Relaxed structures: amorphous Si38Te32Se30

A learned potential made each cell by melting and quenching, and DFT then relaxed it at 0 K.

A cell of the glass, with its volume free (30 Se, 38 Si and 32 Te atoms), relaxed in r2SCAN+rVV10:
100
Lattice="15.004 0 0 0 15.004 0 0 0 15.004" pbc="T T T"
Te 14.378 1.055 0.102
Te 3.254 3.545 0.33
Se 6.003 6.34 0.348
Si 3.342 12.876 0.887
Si 11.041 3.697 1.252
Se 13.224 4.331 1.417
Se 14.388 12.096 1.417
Te 5.737 13.159 1.534
Se 9.587 5.447 1.61
Te 10.797 14.709 1.641
Se 2.261 14.775 1.601
Si 0 14.294 1.786
Te 1.438 6.902 1.999
Te 2.343 10.865 2.101
Si 2.956 4.919 2.427
Te 7.868 2.12 2.624
Si 10.412 1.966 2.709
Se 4.535 9.605 2.654
Te 12.742 8.039 2.965
Si 13.12 5.564 3.306
Si 5.489 11.498 3.416
Se 4.691 5.927 3.582
Si 13.757 12.054 3.69
Te 1.498 3.483 3.91
Si 9.505 5.261 3.916
Si 0.336 5.714 3.908
Te 11.306 11.43 3.881
Te 7.848 10.877 4.017
Te 14.289 14.449 4.221
Te 8.641 7.526 4.52
Si 7.892 3.687 4.579
Se 6.847 14.736 4.656
Si 11.566 4.779 4.845
Te 11.648 2.241 4.927
Si 5.773 4.555 5.059
Te 0.14 10.452 5.068
Se 3.104 14.023 5.15
Si 13.752 8.347 5.276
Si 4.557 12.261 5.411
Se 4.511 2.672 5.468
Te 10.486 13.43 5.651
Se 0.341 6.788 5.92
Si 6.294 1.392 6.108
Si 8.45 11.983 6.253
Si 6.459 13.239 6.357
Se 8.174 2.569 6.6
Te 3.518 10.378 6.693
Si 8.004 6.856 6.843
Si 11.619 5.729 7.016
Se 5.972 5.758 7.037
Te 12.117 8.21 7.195
Si 3.102 14.285 7.404
Se 13.126 4.219 7.971
Se 9.537 5.541 8.009
Te 7.076 8.913 7.974
Te 1.406 0.964 8.111
Te 9.2 10.619 8.24
Si 2.537 12.128 8.211
Te 5.618 14.942 8.164
Se 0.241 12.137 8.251
Se 12.807 14.365 8.991
Si 0.058 14.134 9.333
Se 10.555 2.092 9.958
Si 12.311 3.592 10.012
Se 2.999 9.179 10.332
Si 3.224 11.445 10.286
Te 5.63 12.18 10.389
Te 6.57 3.475 10.465
Te 14.737 7.548 10.605
Si 12.251 0.762 10.721
Te 2.873 4.699 10.676
Te 10.628 9.016 10.865
Se 13.907 2.303 11.065
Se 11.51 5.321 11.183
Te 5.967 7.418 11.532
Si 5.095 5.084 11.813
Te 0.736 14.368 11.771
Si 1.303 6.175 12.009
Se 4.182 0.822 12.052
Si 2.009 12.265 12.124
Si 6.281 1.775 12.307
Si 13.271 6.345 12.255
Si 5.261 13.801 12.332
Te 7.639 14.651 12.542
Si 2.705 9.318 12.631
Te 11.603 14.285 12.661
Si 10.046 7.941 12.948
Se 0.793 10.53 12.98
Se 9.043 5.798 13.084
Se 14.815 4.941 13.227
Si 7.317 7.13 13.647
Se 2.56 7.283 13.601
Si 3.774 12.493 13.63
Se 4.516 10.3 13.668
Se 10.88 2.835 14.128
Si 5.279 4.53 14.163
Te 12.26 7.603 14.185
Se 6.796 2.809 14.268
Se 8.414 9.023 14.251
Si 11.882 0.832 14.658

A cell of the glass, with its volume free (30 Se, 38 Si and 32 Te atoms), relaxed in r2SCAN+rVV10:
100
Lattice="14.7924 0 0 0 14.7924 0 0 0 14.7924" pbc="T T T"
Si 7.787 5.283 0.131
Te 12.481 12.914 0.289
Se 12.877 2.814 0.418
Te 13.039 7.669 0.393
Si 2.657 8.58 0.572
Se 1.327 10.454 0.619
Te 5.37 5.153 0.871
Te 5.062 9.389 0.856
Si 14.358 9.439 1.637
Te 9.755 4.839 1.691
Te 1.391 4.989 1.796
Si 5.386 0.712 1.876
Te 0.537 0.725 2.027
Te 10.632 10.058 2.137
Si 12.888 11.191 2.078
Te 7.736 1.575 2.349
Si 2.115 7.289 2.538
Se 4.264 13.611 2.597
Se 3.931 2.263 2.813
Se 7.487 7.832 2.828
Se 11.533 0.672 2.919
Si 5.849 6.242 3.101
Si 2.726 0.376 3.275
Si 8.643 6.033 3.618
Si 13.581 14.598 3.601
Se 12.855 4.39 3.804
Te 0.254 8.409 3.843
Te 7.705 11.551 4.127
Te 13.799 12.178 4.219
Te 3.88 7.218 4.331
Si 11.887 2.417 4.367
Se 6.928 4.84 4.568
Te 10.202 7.121 5.248
Se 2.218 14.663 5.461
Se 10.103 3.13 5.563
Si 11.467 5.007 5.584
Te 1.771 3.988 5.686
Te 13.419 0.984 5.909
Si 6.746 11.644 6.333
Se 4.921 13.049 6.35
Si 1.11 1.652 6.356
Se 2.339 10.292 6.364
Te 10.471 11.729 6.436
Te 8.461 0.255 6.881
Te 5.122 2.096 6.903
Se 12.515 8.9 6.995
Si 4.066 11.313 7.504
Si 3.491 3.881 7.594
Se 5.834 9.897 7.608
Si 8.442 12.592 7.626
Se 0.856 7.12 7.662
Te 12.577 4.796 7.818
Se 4.626 5.81 8.145
Te 14.161 12.692 8.061
Si 13.407 7.161 8.175
Si 1.534 9.258 8.238
Si 11.77 11.999 8.595
Te 1.118 1.045 8.793
Si 12.642 9.794 9.145
Te 8.521 1.727 9.196
Si 6.083 2.4 9.192
Si 14.77 10.634 9.344
Se 3.28 12.434 9.347
Si 2.193 3.204 9.425
Se 3.15 8.756 9.785
Si 5.687 4.66 9.869
Si 8.938 12.4 9.925
Se 8.726 8.641 9.992
Se 10.961 13.517 10.127
Se 7.793 5.457 10.252
Se 12.712 7.752 10.289
Te 0.501 4.774 10.419
Se 5.017 1.115 10.765
Si 2.774 10.764 10.8
Te 6.84 13.011 11.187
Si 3.5 2.73 11.276
Si 9.182 10.465 11.263
Si 7.626 7.374 11.533
Se 0.604 10.94 11.504
Se 13.142 1.4 11.714
Se 4.513 4.702 11.829
Se 5.446 7.975 11.85
Si 14.749 3.011 12.157
Te 11.482 4.833 12.574
Te 11.28 10.084 12.596
Se 3.776 11.174 12.808
Si 7.519 11.159 12.763
Te 2.019 1.888 13.111
Si 5.593 9.832 13.212
Si 11.7 2.386 13.254
Te 2.055 7.191 13.32
Se 7.927 3.604 13.373
Te 9.909 0.577 13.474
Si 13.713 4.369 13.717
Te 8.746 7.387 13.795
Te 5.671 0.421 14.19
Si 7.864 1.659 14.609
Si 0.18 6.136 14.671
Si 10.549 11.275 14.72
Se 8.378 12.032 14.709

A cell of the glass, with its volume free (30 Se, 38 Si and 32 Te atoms), relaxed in r2SCAN+rVV10:
100
Lattice="15.0839 0 0 0 15.0839 0 0 0 15.0839" pbc="T T T"
Te 3.36 12.522 0.085
Si 11.948 1.939 0.511
Se 0 10.24 0.904
Si 2.289 10.425 0.998
Te 6.789 4.165 1.073
Te 12.077 14.66 1.346
Si 14.342 0.677 1.434
Se 13.807 2.897 1.442
Se 10.21 3.047 1.461
Se 6.546 11.426 1.893
Si 4.424 12.195 2.33
Te 9.184 8.387 2.755
Te 12.925 6.41 3.129
Se 3.098 10.485 3.144
Se 0.615 0.184 3.187
Se 1.814 3.893 3.4
Te 11.336 11.692 3.568
Te 4.215 14.409 3.554
Te 0.266 7.444 3.9
Si 7.446 11.782 3.969
Si 9.311 10.391 4.244
Se 8.006 14.008 4.164
Si 0.807 2.097 4.429
Si 1.237 5.421 5.044
Se 8.545 2.145 5.108
Si 9.466 7.533 5.102
Se 12.109 0.014 5.27
Se 13.906 2.845 5.254
Si 11.575 6.498 5.307
Si 6.001 13.925 5.285
Te 7.561 6.054 5.809
Si 11.501 12.944 5.752
Se 3.241 6.182 5.908
Te 5.811 11.469 5.869
Se 11.179 4.354 6.013
Te 2.276 1.147 6.205
Si 8.939 4.047 6.331
Se 9.372 9.467 6.341
Si 14.99 4.31 6.683
Te 1.551 9.784 6.734
Te 12.883 7.952 6.863
Te 13.332 11.755 6.978
Si 8.131 1.316 7.205
Se 9.686 12.799 7.223
Te 5.824 0.303 7.357
Si 11.971 0.321 7.539
Si 2.419 7.563 7.543
Si 1.301 2.782 7.863
Si 13.887 5.98 8.041
Si 9.772 14.961 8.061
Se 8.362 3.266 8.416
Si 13.026 13.627 8.625
Se 12.705 2.164 8.661
Si 3.005 10.24 8.722
Se 4.188 8.276 8.846
Se 0.103 14.301 8.847
Te 3.419 3.628 8.969
Si 14.854 1.476 9.131
Te 4.087 12.438 9.093
Te 0.87 6.634 9.312
Se 11.606 9.655 9.529
Te 12.196 5.504 9.943
Se 8.309 11.614 10.022
Si 11.707 13.284 10.589
Te 9.862 15.067 10.59
Te 8.734 7.19 10.764
Si 11.223 7.76 10.796
Si 10.477 11.235 10.784
Te 2.047 11.321 10.763
Se 2.344 0.454 11.138
Se 6.514 2.033 11.237
Si 2.821 2.692 11.211
Si 0.258 1.452 11.367
Si 7.256 12.066 12.042
Se 0.905 3.508 12.192
Te 14.537 8.987 12.231
Te 5.773 10.046 12.215
Se 5.717 13.733 12.296
Si 4.78 2.986 12.401
Si 7.992 8.868 12.527
Se 13.062 13.283 12.452
Te 4.997 5.482 12.619
Si 13.874 0.323 12.814
Te 9.063 4.294 12.94
Si 12.266 8.117 12.914
Si 9.774 10.429 12.861
Si 6.471 0.673 13.077
Te 12.076 2.088 13.075
Se 8.751 12.262 13.762
Si 7.095 5.457 14.02
Se 4.698 1.573 14.207
Te 12.362 5.95 14.202
Se 11.262 9.624 14.368
Se 8.302 0.598 14.468
Si 0.428 8.5 14.513
Te 0.586 15.016 14.542
Te 2.926 8.42 14.669
Te 7.542 7.776 14.761
Si 8.578 2.85 14.964
Te 15.004 6.124 15.044

A cell of the glass, with its volume free (30 Se, 38 Si and 32 Te atoms), relaxed in r2SCAN+rVV10:
100
Lattice="14.7757 0 0 0 14.7757 0 0 0 14.7757" pbc="T T T"
Te 1.493 13.714 0.274
Si 14.547 0.818 0.548
Se 14.215 8.643 0.526
Si 6.521 2.832 0.649
Te 2.301 6.514 0.679
Te 10.622 14.354 0.818
Si 7 5.094 0.963
Te 6.285 8.687 1.115
Se 10.225 7.325 1.406
Si 3.654 4.68 1.725
Si 9.137 5.347 1.895
Te 10.413 3.174 1.96
Si 0.307 3.325 2.085
Si 0.287 7.109 2.053
Se 2.426 10.168 2.291
Se 6.826 1.416 2.416
Te 13.438 5.216 2.403
Te 13.57 11.784 2.479
Se 5.502 5.836 2.572
Se 14.149 1.32 2.753
Te 5.469 12.176 2.862
Te 9.763 10.954 3.255
Te 2.417 3.466 3.521
Si 0.689 10.563 3.726
Si 5.736 2.82 3.996
Si 3.653 10.872 4.079
Se 8.878 5.722 4.152
Te 14.772 8.193 4.341
Si 7.544 11.802 4.307
Si 11.912 11.977 4.365
Si 7.702 3.882 4.913
Te 8.03 14.106 5.189
Te 11.804 14.372 5.204
Se 1.88 11.768 5.289
Te 4.72 9.054 5.497
Si 6.785 10.372 6.034
Si 5.554 1.625 6.066
Se 9.172 2.573 6.112
Se 12.905 11.013 6.231
Se 0.969 0.564 6.289
Se 8.512 8.869 6.251
Se 4.5 14.368 6.356
Te 11.603 6.577 6.504
Te 12.855 3.005 6.811
Se 0.037 4.694 6.778
Te 6.382 5.342 6.78
Se 3.883 2.932 7.127
Si 12.04 12.932 7.228
Si 2.931 0.882 7.365
Si 7.426 1.895 7.509
Si 8.12 13.21 7.539
Si 7.819 7.275 7.691
Si 14.349 1.329 7.937
Se 6.406 11.675 7.872
Si 13.594 6.155 8.025
Te 10.029 11.814 8.297
Si 9.893 6.438 8.359
Se 0.014 8.056 8.365
Si 7.388 3.927 8.711
Se 8.051 0.245 8.958
Te 3.129 5.967 9.013
Te 13.141 14.224 9.101
Se 9.556 4.4 9.323
Se 6.563 8.043 9.457
Si 2.57 0.84 9.681
Te 0.701 2.478 9.937
Se 12.984 5.228 10.021
Si 1.575 7.64 10.045
Te 10.357 8.243 10.008
Te 13.731 10.783 10.24
Te 2.852 9.774 10.32
Si 5.261 6.327 10.358
Se 6.117 4.221 10.576
Te 2.026 13.295 10.617
Se 4.586 1.158 10.751
Se 5.647 12.03 11.071
Si 12.233 7.065 11.2
Si 4.368 13.84 11.643
Si 13.136 9.116 11.934
Se 0.988 6.746 12.08
Si 1.79 10.449 12.564
Te 13.04 12.902 12.632
Te 11.721 2.012 12.743
Te 4.678 7.03 12.695
Se 8.415 7.062 12.702
Si 0.72 12.616 12.913
Se 11.826 5.868 13.136
Si 0.282 8.683 13.148
Si 5.316 11.688 13.324
Te 7.868 2.105 13.435
Te 11.132 9.773 13.404
Se 4.878 13.905 13.85
Si 10.349 7.417 13.9
Se 3.578 10.386 14.026
Si 12.635 0.119 14.154
Si 6.73 6.828 14.174
Te 7.39 10.72 14.337
Si 10.056 1.86 14.621
Se 0.553 2.864 14.613
Te 4.175 3.068 14.602

A cell of the glass, with its volume free (30 Se, 38 Si and 32 Te atoms), relaxed in r2SCAN+rVV10:
100
Lattice="14.9314 0 0 0 14.9314 0 0 0 14.9314" pbc="T T T"
Se 11.07 5.199 0.067
Si 8.288 13.648 0.143
Se 6.19 7.74 0.391
Te 14.134 0.107 0.582
Te 5.802 13.631 0.712
Se 3.359 9.861 0.927
Se 9.871 8.384 1
Te 2.583 1.824 1.145
Si 1.873 11.59 1.091
Se 14.306 4.064 1.425
Te 7.409 4.114 1.51
Se 3.78 5.449 1.469
Te 14.44 10.928 1.649
Si 0.18 1.982 1.922
Si 5.933 6.098 1.965
Si 10.612 6.43 1.956
Te 9.914 12.634 2.002
Si 9.164 4.986 3.099
Se 2.511 12.447 3.114
Si 5.88 14.399 3.133
Te 11.903 14.543 3.161
Te 10.842 3.126 3.322
Si 12.97 4.52 3.262
Se 12.494 6.758 3.259
Se 7.816 0.672 3.389
Se 5.633 10.638 3.751
Si 0.659 11.333 3.862
Se 4.086 0.542 4.046
Se 9.101 9.466 3.953
Si 8.672 13.538 4.057
Si 6.247 6.853 4.209
Te 14.473 1.36 4.346
Si 6.534 12.623 4.481
Se 0.741 9.175 4.598
Si 6.98 9.041 4.658
Se 12.159 10.512 4.674
Te 3.931 6.496 5.132
Te 14.409 3.959 5.26
Te 8.042 5.455 5.301
Si 10.476 14.372 5.319
Se 14.902 12.836 5.43
Si 10.299 9.913 5.846
Si 4.781 0.229 6.233
Se 9.337 1.117 6.408
Si 13.18 11.658 6.375
Se 5.997 13.233 6.596
Se 5.691 2.213 6.899
Si 0.95 9.179 6.88
Se 10.713 8.018 7.008
Si 11.459 13.111 7.01
Te 6.758 9.214 7.153
Te 1.071 6.692 7.372
Si 3.507 7.462 7.429
Te 9.389 11.698 7.392
Se 3.064 0.019 7.717
Te 3.199 9.963 7.669
Si 8.756 8.066 8.179
Te 14.055 10.263 8.258
Si 10.353 1.393 8.46
Si 4.101 1.908 8.568
Te 11.39 3.624 8.846
Te 12.191 14.626 8.843
Te 14.222 3.127 8.871
Se 8.685 5.94 9.027
Te 2.454 3.623 9.157
Te 5.01 6.537 9.234
Se 7.022 14.511 9.902
Se 8.708 9.218 10.143
Si 8.79 1.037 10.232
Si 5.57 1.351 10.347
Te 12.046 6.993 10.727
Te 11.582 11.395 10.651
Si 9.511 7.181 10.783
Te 7.398 3.056 10.863
Se 0.558 14.903 10.873
Te 1.199 6.945 11.05
Si 14.308 1.95 11.11
Si 3.695 7.092 11.295
Si 10.213 0.329 12.044
Se 4.24 9.17 12.138
Se 0.101 10.509 12.361
Si 10.565 12.92 12.394
Te 4.332 0.85 12.515
Si 1.813 1.035 12.463
Te 12.203 1.843 12.557
Se 0.743 3.05 12.611
Se 4.446 5.425 12.715
Si 12.753 10.423 12.66
Se 8.543 6.705 12.775
Si 12.229 8.117 12.974
Si 0.812 8.428 13.05
Te 8.326 11.976 13.192
Si 2.954 8.628 13.992
Si 10.375 7.166 14.057
Te 12.22 12.355 14.233
Se 2.394 12.913 14.249
Te 9.127 0.958 14.295
Te 14.05 7.252 14.467
Si 1.518 0.08 14.571
Si 4.238 6.747 14.569

A cell of the glass, with its volume free (30 Se, 38 Si and 32 Te atoms), relaxed in r2SCAN+rVV10:
100
Lattice="14.8355 0 0 0 14.8355 0 0 0 14.8355" pbc="T T T"
Se 12.531 8.132 0.067
Se 4.993 4.41 0.194
Se 1.459 7.226 0.158
Se 13.22 12.744 0.297
Si 5.196 10.099 0.691
Se 6.073 1.018 0.793
Si 4.404 14.237 0.906
Se 8.689 7.545 0.965
Si 2.196 0.206 1.079
Te 7.525 11.225 1.091
Si 3.177 11.339 1.182
Si 10.457 14.194 1.418
Se 1.84 2.461 1.519
Te 5.136 7.706 1.576
Te 11.134 11.775 1.55
Se 12.08 0.796 2.236
Te 13.604 5.106 2.261
Si 0.681 6.764 2.262
Se 1.062 13.981 2.777
Te 0.011 9.085 3.014
Te 8.589 14.789 3.033
Si 2.391 9.996 3.064
Te 5.094 13.346 3.192
Se 10.005 3.699 3.34
Si 3.733 8.083 3.586
Si 10.44 1.473 3.688
Te 2.463 5.892 3.842
Si 2.762 13.278 4.171
Se 7.349 7.435 4.299
Te 14.205 2.671 4.89
Se 10.655 6.66 4.987
Se 2.361 11.221 5.053
Si 5.352 7.968 5.329
Te 13.461 13.315 5.323
Te 3.744 2.117 5.406
Te 9.48 12.068 5.374
Si 10.384 4.398 5.488
Si 2.4 0.027 5.843
Si 0.065 0.485 5.926
Se 10.709 1.113 5.932
Si 8.475 8.115 6.192
Se 12.188 9.54 6.152
Si 12.069 2.922 6.319
Te 14.349 6.309 6.387
Se 6.714 14.72 6.493
Si 9.974 9.907 6.57
Si 12.099 7.32 6.676
Te 6.406 9.76 6.882
Te 8.399 4.174 7.042
Se 4.614 6.521 6.986
Si 4.826 0.918 7.341
Si 9.518 12.618 7.845
Si 13.246 13.316 7.813
Si 8.716 6.52 7.921
Se 3.248 14.165 7.866
Si 7.801 14.158 8.44
Te 14.492 0.675 8.477
Si 13.057 2.927 8.462
Si 5.477 7.987 8.515
Se 14.485 11.541 8.499
Si 14.047 5.028 8.633
Se 9.479 10.507 8.761
Se 11.243 13.775 8.802
Te 11.028 6.832 8.913
Te 1.639 8.342 8.877
Te 5.108 2.626 9.164
Se 1.382 4.386 9.19
Se 8.831 1.155 9.366
Te 7.241 6.935 9.935
Te 3.924 9.307 10.001
Si 6.822 1.311 10.449
Si 1.442 6.301 10.418
Te 6.254 13.65 10.393
Te 11.708 2.77 10.614
Si 14.605 11.991 10.755
Se 2.035 12.277 10.942
Te 13.967 6.733 11.35
Se 13.46 13.85 11.468
Se 3.048 6.181 12.044
Te 13.458 10.225 12.088
Te 13.785 2.626 12.448
Te 7.39 2.815 12.385
Te 9.969 12.526 12.684
Se 9.675 8.95 12.79
Se 3.451 1.995 12.967
Si 12.465 12.366 12.963
Si 14.306 5 13.106
Te 5.834 9.185 13.195
Si 2.294 12.446 13.225
Te 4.719 13.135 13.502
Si 1.7 5.324 13.715
Te 10.05 0.144 13.862
Te 0.839 14.429 13.896
Si 5.46 2.437 13.957
Se 10.829 5.203 14.025
Se 1.905 10.455 14.222
Si 10.426 7.444 14.358
Si 8.029 9.261 14.393
Si 2.92 3.523 14.61
Si 12.907 5.868 14.777
